Relaxed structures: F-43m AlP(110) on P-4m2 Si3Ge(112) [diamond structure (110)]

2 cells of AlP(110) on 1 of Si3Ge(112), with [001] along [1-10]; the film is strained by +0.4% and +0.1% in the plane and +0.0% along its normal. The learned potential PET-MAD placed the film on the substrate, for up to three pairs of terminations. DFT then relaxed up to 6 Å on each side of the interface, with the rest of the substrate held and the rest of the film rigid, and the same atoms of each slab alone.

The strained slab of F-43m AlP(110) alone (20 Al and 20 P atoms), relaxed in r2SCAN+rVV10:
40
Lattice="5.4703 0 0 0 7.7543 0 0 0 30.72" pbc="T T F"
P 3.132 1.885 6.491
P 3.132 5.762 6.491
Al 2.022 3.823 7.097
Al 2.022 7.701 7.098
Al 4.354 1.884 8.514
Al 4.353 5.761 8.513
P 0.251 3.822 8.61
P 0.251 7.699 8.61
P 3.019 1.881 10.51
Al 1.641 3.82 10.55
P 3.019 5.759 10.51
Al 1.641 7.697 10.55
Al 4.364 1.879 12.463
P 0.258 3.818 12.463
Al 4.364 5.756 12.463
P 0.258 7.695 12.463
P 2.993 1.879 14.395
Al 1.629 3.817 14.394
P 2.993 5.756 14.395
Al 1.629 7.694 14.394
Al 4.364 1.879 16.326
P 0.258 3.818 16.326
Al 4.364 5.756 16.326
P 0.258 7.695 16.326
P 2.993 1.879 18.258
Al 1.629 3.817 18.258
P 2.993 5.756 18.258
Al 1.629 7.694 18.258
Al 4.38 1.881 20.162
P 0.281 3.82 20.202
Al 4.38 5.758 20.162
P 0.281 7.697 20.202
P 2.995 1.879 22.099
P 2.995 5.756 22.099
Al 1.631 3.817 22.189
Al 1.631 7.694 22.189
Al 4.773 1.881 23.605
Al 4.773 5.758 23.605
P 0.404 3.817 24.21
P 0.404 7.694 24.21
